Relaxed surfaces of Al7Te10 (R32)

Miller indices refer to the conventional cell with roughly a = 14.4 Å, c = 17.9 Å. A slab's termination, or an adsorbate's site, needn't be the most stable one. Unless it was free, the lattice is the bulk crystal's, which may come from another functional.

A (11-20) slab (28 Al and 40 Te atoms), relaxed in r2SCAN+rVV10 with the first 22 atoms held:
68
Lattice="10.3019 0 0 0.2025 14.6391 0 0 0 28.1803" pbc="T T F"
Te 5.942 1.789 11.865
Te 4.563 12.85 11.865
Al 0.86 5.366 12.305
Al 9.645 9.273 12.305
Al 0.753 1.05 12.572
Te 3.461 4.823 12.572
Te 7.044 9.816 12.572
Al 9.751 13.589 12.572
Te 9.698 3.291 13.131
Te 0.806 11.348 13.131
Te 0.101 7.32 13.802
Te 2.726 0.902 14.379
Te 7.779 13.737 14.379
Al 3.633 3.376 14.81
Al 6.871 11.263 14.81
Te 5.252 7.32 15.103
Te 6.067 3.039 15.581
Te 4.438 11.6 15.581
Te 1.827 4.742 16.203
Te 8.678 9.897 16.203
Al 1.639 0.644 16.782
Al 8.865 13.995 16.782
Te 7.804 6.412 7.013
Te 2.701 8.227 7.013
Te 5.151 0 7.828
Te 4.184 4.178 8.311
Te 6.32 10.461 8.311
Al 6.625 4.783 8.59
Al 3.879 9.856 8.59
Te 8.424 2.662 8.79
Te 2.08 11.977 8.79
Al 8.803 6.776 9.323
Al 1.701 7.863 9.323
Al 6.834 0.713 9.594
Al 3.67 13.926 9.594
Te 0.777 5.41 9.671
Te 9.727 9.229 9.671
Te 1.924 1.391 10.203
Te 8.58 13.248 10.203
Al 3.947 3.075 10.601
Al 6.557 11.564 10.601
Te 7.004 5.92 11.08
Te 3.5 8.719 11.08
Al 7.903 3.466 11.231
Al 2.602 11.173 11.231
Te 9.569 1.858 16.895
Al 3.582 6.625 16.904
Al 6.922 8.015 16.904
Te 0.936 12.781 16.895
Te 8.296 5.764 17.3
Te 2.208 8.875 17.3
Al 6.349 3.959 17.992
Al 4.156 10.68 17.992
Te 3.392 1.267 18.547
Al 2.603 3.689 18.537
Al 7.901 10.95 18.537
Te 7.112 13.372 18.547
Te 4.459 5.503 19.141
Te 6.045 9.136 19.141
Al 9.96 6.11 19.227
Al 0.544 8.529 19.227
Al 9.357 1.868 19.548
Al 1.147 12.771 19.548
Te 6.957 2.603 20.087
Te 3.548 12.036 20.087
Te 0.645 3.995 20.345
Te 9.859 10.644 20.345
Te 0 0 21.042

A (10-10) slab (42 Al and 60 Te atoms), relaxed in r2SCAN+rVV10 with the first 58 atoms held:
102
Lattice="14.4973 0 0 0 18.0179 0 0 0 29.5595" pbc="T T F"
Te 9.614 14.334 11.315
Te 11.488 0 11.622
Al 2.933 4.527 11.612
Al 3.039 13.491 11.551
Al 5.01 16.873 11.578
Te 3.618 7.094 11.875
Al 9.219 16.873 12.041
Al 0.267 10.867 12.35
Te 2.924 10.923 12.275
Te 5.442 14.334 12.283
Te 13.938 8.328 12.371
Te 1.265 15.015 12.588
Te 8.514 3.003 12.786
Al 7.516 7.151 13.025
Te 6.69 9.69 13.004
Te 12.691 3.684 13.091
Te 10.173 7.094 13.099
Al 1.971 1.145 13.333
Te 10.866 10.923 13.499
Te 4.239 0 13.752
Al 12.259 1.145 13.796
Al 10.287 4.527 13.824
Al 10.182 13.491 13.763
Te 2.366 3.684 14.059
Te 7.955 16.929 14.379
Al 8.526 10.533 14.719
Te 0 0.07 14.78
Al 8.526 1.479 14.841
Al 0 4.714 14.78
Te 6.019 6.006 14.78
Al 0 7.298 14.78
Te 0 11.942 14.78
Te 11.967 15.015 14.78
Te 7.955 13.1 15.18
Te 2.366 8.328 15.5
Al 10.287 7.485 15.736
Al 12.259 10.867 15.763
Te 4.239 12.012 15.807
Al 10.182 16.539 15.797
Te 10.866 1.088 16.06
Al 1.971 10.867 16.226
Al 7.516 4.861 16.535
Te 10.173 4.918 16.46
Te 12.691 8.328 16.468
Te 6.69 2.322 16.556
Te 8.514 9.009 16.773
Te 1.265 15.015 16.971
Al 0.267 1.145 17.21
Te 13.938 3.684 17.189
Te 2.924 1.088 17.284
Te 5.442 15.696 17.276
Al 9.219 13.157 17.518
Te 3.618 4.918 17.684
Al 2.933 7.485 17.948
Te 11.488 12.012 17.937
Al 5.01 13.157 17.981
Al 3.039 16.539 18.009
Te 9.614 15.696 18.244
Te 2.321 2.259 7.103
Te 4.356 6.238 7.403
Al 3.131 4.287 8.445
Te 1.186 9.02 8.611
Te 5.302 9.741 8.827
Te 13.931 15.837 8.821
Te 2.637 13.162 8.967
Te 3.614 16.862 9.349
Al 2.901 1.396 9.422
Al 2.864 10.618 9.633
Al 5.172 7.118 9.671
Te 0.88 4.911 9.975
Al 0.242 13.865 10.192
Te 4.704 3.084 10.405
Te 7.462 6.39 10.52
Al 1.195 16.693 10.453
Te 7.266 17.677 10.511
Al 1.303 7.436 10.626
Te 13.189 11.933 10.649
Al 6.752 10.753 10.664
Te 0.738 1.199 11.016
Al 7.346 13.196 11.022
Te 0.738 10.813 18.543
Al 7.346 16.834 18.538
Te 13.189 0.079 18.911
Al 6.752 1.259 18.896
Al 1.303 4.576 18.934
Te 7.462 5.622 19.04
Te 7.266 12.353 19.049
Al 1.195 13.337 19.107
Te 4.704 8.928 19.154
Al 0.242 16.165 19.368
Te 0.88 7.101 19.584
Al 2.864 1.394 19.927
Al 5.172 4.894 19.888
Al 2.901 10.616 20.137
Te 3.614 13.168 20.21
Te 2.637 16.868 20.592
Te 5.302 2.271 20.732
Te 13.931 14.192 20.738
Te 1.186 2.992 20.948
Al 3.131 7.725 21.115
Te 4.356 5.774 22.156
Te 2.321 9.753 22.457

A (11-20) slab (28 Al and 40 Te atoms), relaxed in r2SCAN+rVV10 with the first 26 atoms held:
68
Lattice="10.3019 0 0 0.2025 14.6391 0 0 0 28.7573" pbc="T T F"
Te 4.461 5.531 11.865
Te 6.043 9.108 11.865
Al 9.543 1.953 12.305
Al 0.961 12.686 12.305
Te 6.943 2.497 12.572
Al 9.65 6.27 12.572
Al 0.855 8.37 12.572
Te 3.562 12.142 12.572
Te 0.705 4.028 13.131
Te 9.8 10.611 13.131
Te 0 0 13.802
Te 7.677 6.417 14.379
Te 2.827 8.222 14.379
Al 6.77 3.943 14.81
Al 3.734 10.696 14.81
Te 5.151 0 15.103
Te 4.336 4.281 15.581
Te 6.168 10.358 15.581
Te 8.577 2.578 16.203
Te 1.928 12.061 16.203
Al 8.764 6.675 16.782
Al 1.74 7.964 16.782
Al 6.866 0.645 16.888
Te 0.832 5.455 16.896
Te 9.672 9.184 16.896
Al 3.639 13.994 16.888
Te 7.986 13.666 6.981
Te 5.266 7.238 7.83
Te 4.342 11.467 8.289
Te 6.04 2.854 8.392
Al 6.789 12.066 8.576
Te 1.974 4.557 8.847
Te 8.558 9.935 8.801
Al 3.596 2.274 8.851
Al 8.973 14.092 9.293
Al 1.745 0.691 9.491
Al 3.558 6.548 9.586
Al 6.934 7.997 9.603
Te 1.005 12.835 9.645
Te 9.642 1.916 9.662
Te 8.437 5.872 10.202
Te 2.039 8.688 10.196
Al 6.394 4.176 10.577
Al 4.05 10.394 10.599
Te 7.157 13.237 11.042
Al 8.012 10.771 11.226
Al 2.543 3.818 11.31
Te 3.342 1.378 11.554
Te 1.899 1.49 17.257
Te 8.512 13.144 17.47
Al 3.973 3.065 17.814
Al 6.493 11.334 17.982
Al 7.696 3.638 18.463
Te 6.98 6.09 18.53
Te 3.531 8.579 18.506
Al 2.718 11.009 18.541
Te 5.905 1.766 19.095
Te 4.556 12.845 19.117
Al 10.212 13.588 19.41
Al 0.703 5.35 19.56
Al 9.475 9.233 19.553
Al 0.879 1.262 19.711
Te 3.221 4.397 20.071
Te 7.057 9.926 20.065
Te 9.525 3.268 20.308
Te 0.784 11.309 20.357
Te 0.174 7.364 21.035
Te 2.729 2.027 21.414

A (02-21) slab (28 Al and 40 Te atoms), relaxed in r2SCAN+rVV10 with the first 23 atoms held:
68
Lattice="14.4973 0 0 -7.2486 12.7201 0 0 0 26.5004" pbc="T T F"
Al 0 1.22 10.978
Al 2.238 4.914 11.224
Te -1.265 9.228 11.448
Te -5.442 9.972 11.384
Te 10.258 6.01 11.559
Al 5.972 4.255 12.1
Te 4.324 0.475 12.498
Te 0 5.605 12.506
Te 6.542 6.831 12.509
Al 6.981 0.504 12.587
Al 4.316 10.281 13.058
Te 7.808 2.894 13.442
Te 3.631 4.222 13.38
Te 2.531 8.507 13.517
Te 0.559 1.4 13.592
Te 10.88 0.072 13.654
Al 4.316 6.734 13.976
Al -0.267 3.791 14.447
Te 11.573 3.82 14.536
Te 6.542 10.184 14.525
Te 0 11.409 14.528
Al 13.22 0.04 14.934
Te -4.239 11.005 15.476
Te 9.731 3.745 7.506
Al 12.275 2.659 7.647
Te 0.378 9.56 7.605
Te -3.733 8.227 7.817
Al 10.872 5.671 8.539
Te 7.103 7.233 8.475
Te -0.91 5.561 8.613
Te -2.686 12.181 8.609
Al -1.309 8.188 8.94
Te 2.911 6.745 9.581
Al -0.304 11.046 9.559
Te 1.843 2.686 9.725
Te 6.005 3.495 9.665
Al 9.171 7.8 9.865
Al 4.286 1.654 10.108
Al 5.279 7.514 10.249
Te 4.808 10.208 10.433
Te 8.505 0.039 10.585
Al 7.084 11.441 10.59
Te 12.095 2.264 10.664
Al -1.935 4.801 10.929
Al -3.094 11.064 10.933
Te 9.11 7.189 15.788
Te -1.196 7.587 15.847
Al 2.269 12.071 15.819
Al 7.171 2.92 16.033
Al -3.169 5.882 16.21
Al -2.028 12.139 16.184
Al 7.186 5.494 16.359
Te 1.266 4.088 16.483
Te 4.883 1.93 16.647
Te 4.901 6.764 16.59
Al 5.362 9.442 16.821
Al 11.512 2.568 16.912
Te 9.08 1.547 17.307
Al -5.164 9.499 17.316
Te 13.237 0.746 17.383
Te 2.966 10.222 17.456
Al -0.304 5.684 17.649
Al -1.056 8.541 18.278
Te 11.752 4.694 18.506
Te -1.309 11.136 18.64
Te 7.171 9.768 18.659
Te -3.392 9.374 19.361
Te 0.493 7.109 19.642

A (21-31) slab (42 Al and 60 Te atoms), relaxed in r2SCAN+rVV10 with the first 68 atoms held:
102
Lattice="10.3019 0 0 0.3038 23.1241 0 0 0 32.0062" pbc="T T F"
Te 6.043 11.143 11.5
Al 7.915 13.047 11.528
Te 5.151 1.479 11.719
Te 9.773 18.86 11.712
Al 0.855 10.22 11.939
Te 2.029 21.81 11.956
Te 7.134 15.357 12.303
Al 6.77 5.315 12.677
Te 7.677 7.8 13.043
Al 0.961 14.403 13.038
Te 3.562 13.802 13.122
Te 3.573 17.783 13.104
Al 3.436 0.307 13.212
Te 9.8 12.173 13.173
Al 6.596 20.792 13.354
Te 4.336 5.394 13.515
Te 8.667 22.473 13.493
Al 6.866 1.532 13.616
Te 8.577 3.582 13.572
Te 2.827 9.513 13.609
Al 2.792 20.1 13.856
Al 9.746 18.112 14.263
Te 1.939 2.134 14.412
Te 7.145 18.545 14.687
Al 3.734 11.727 14.794
Te 4.664 21.647 14.967
Te 0.832 6.097 15.132
Te 10.504 15.788 15.072
Al 4.009 3.567 15.301
Al 8.764 7.291 15.406
Te 6.168 11.165 15.421
Te 0.907 19.824 15.698
Al 1.74 8.515 15.81
Al 9.852 22.127 15.87
Te 5.942 1.92 16.089
Al 7.814 3.824 16.117
Te 9.672 9.638 16.301
Te 5.353 15.38 16.308
Al 0.753 0.997 16.528
Te 1.928 12.588 16.545
Te 7.033 6.134 16.892
Al 6.973 19.216 17.266
Al 0.86 5.18 17.627
Te 7.88 21.701 17.632
Te 3.461 4.58 17.711
Te 3.472 8.561 17.693
Te 9.698 2.95 17.762
Al 3.639 14.208 17.801
Al 6.495 11.569 17.943
Te 8.565 13.25 18.082
Te 4.539 19.295 18.104
Te 2.726 0.29 18.198
Al 7.068 15.433 18.205
Te 8.779 17.483 18.161
Al 2.691 10.877 18.445
Al 9.645 8.889 18.852
Te 2.142 16.036 19.001
Te 7.044 9.322 19.276
Al 3.633 2.504 19.383
Te 4.563 12.424 19.556
Te 0.101 6.565 19.661
Te 1.035 19.998 19.721
Al 4.212 17.469 19.89
Te 6.067 1.942 20.01
Al 8.967 21.193 19.995
Te 0.806 10.601 20.287
Al 1.943 22.416 20.399
Al 9.751 12.904 20.459
Te 5.14 10.529 7.313
Te 7.791 17.042 8.458
Te 8.34 8.447 8.871
Te 8.468 12.974 8.949
Te 4.243 14.503 8.931
Al 7.044 10.729 8.994
Te 2.763 18.747 9.02
Al 4.208 9.402 9.51
Al 6.655 15.001 9.475
Te 2.039 11.169 9.793
Te 0.848 15.24 10.552
Al 3.976 12.705 10.722
Al 8.865 16.615 10.718
Te 6.3 20.466 10.854
Al 3.859 19.834 11.032
Al 1.778 17.645 11.091
Al 9.314 8.671 11.17
Te 6.146 15.786 20.663
Al 7.941 17.762 20.681
Te 9.578 0.41 20.9
Al 0.574 15.178 20.901
Te 2.218 3.372 21.501
Te 7.191 20.067 21.467
Al 1.238 19.132 22.226
Al 5.408 0.984 22.277
Te 3.615 18.147 22.346
Te 9.838 16.98 22.409
Te 3.638 22.334 22.392
Al 2.191 1.359 23.374
Te 4.201 3.095 23.489
Al 9.631 22.837 23.496
Te 6.807 0.007 24.167
Te 0.424 20.567 24.175
Te 0.238 1.551 24.902
